Relaxed crystal structures

Cu3Ge (Pmmn), relaxed in PBEsol:
{"group": "Pmmn", "origin": 2, "cell": {"a": 5.207, "b": 4.16, "c": 4.512}, "sites": [["Ge", "2a", 0.25, 0.25, 0.3272], ["Cu", "2b", 0.25, 0.75, 0.6663], ["Cu", "4f", -0.0014, 0.25, 0.8364]]}

Co3Ge2Si (P-6), relaxed in r2SCAN:
{"group": "P-6", "cell": {"a": 4.917, "c": 3.744}, "sites": [["Co", "3j", 0.4686, -0.0041, 0], ["Ge", "1a", 0, 0, 0], ["Si", "1d", "1/3", "2/3", 0.5], ["Ge", "1f", "2/3", "1/3", 0.5]]}

Rh3SnGe2 (P-62m), relaxed in r2SCAN:
{"group": "P-62m", "cell": {"a": 5.531, "c": 3.898}, "sites": [["Rh", "3f", 0.4715, 0, 0], ["Sn", "1a", 0, 0, 0], ["Ge", "2d", "1/3", "2/3", 0.5]]}

Rh3SnGe2 (P-62m), no spin, relaxed in r2SCAN:
{"group": "P-62m", "cell": {"a": 5.555, "c": 7.69}, "sites": [["Rh", "6i", 0.4833, 0, 0.2511], ["Sn", "2e", 0, 0, 0.2008], ["Ge", "2c", "1/3", "2/3", 0], ["Ge", "2d", "1/3", "2/3", 0.5]]}

Co3Ge2As (P-62m), relaxed in r2SCAN:
{"group": "P-62m", "cell": {"a": 4.983, "c": 3.81}, "sites": [["Co", "3f", 0.4472, 0, 0], ["As", "1a", 0, 0, 0], ["Ge", "2d", "1/3", "2/3", 0.5]]}

MoGe2 (I4/mmm), relaxed in PBEsol:
{"group": "I4/mmm", "cell": {"a": 3.297, "c": 8.187}, "sites": [["Mo", "2a", 0, 0, 0], ["Ge", "4e", 0, 0, 0.3379]]}

CoGe (P-62m), relaxed in PBEsol:
{"group": "P-62m", "cell": {"a": 4.936, "c": 3.809}, "sites": [["Co", "3f", 0.4681, 0, 0], ["Ge", "1a", 0, 0, 0], ["Ge", "2d", "1/3", "2/3", 0.5]]}

CoGe (Pnma), relaxed in r2SCAN:
{"group": "Pnma", "cell": {"a": 5.471, "b": 3.121, "c": 6.116}, "sites": [["Co", "4c", 0.0026, 0.25, 0.1984], ["Ge", "4c", 0.1947, 0.25, 0.5659]]}

CoGe (C2/m), relaxed in r2SCAN:
{"group": "C2/m", "cell": {"a": 11.609, "b": 3.715, "c": 4.873, "beta": 99.3}, "sites": [["Co", "2a", 0, 0, 0], ["Co", "2c", 0, 0, 0.5], ["Co", "4i", 0.1954, 0, 0.3251], ["Ge", "4i", 0.1838, 0, 0.8177], ["Ge", "4i", 0.5688, 0, 0.2802]]}

CoGe (C2/m), relaxed in PBEsol:
{"group": "C2/m", "cell": {"a": 11.53, "b": 3.712, "c": 4.863, "beta": 99.65}, "sites": [["Co", "2a", 0, 0, 0], ["Co", "2c", 0, 0, 0.5], ["Co", "4i", 0.1972, 0, 0.3268], ["Ge", "4i", 0.1833, 0, 0.8191], ["Ge", "4i", 0.5702, 0, 0.2819]]}
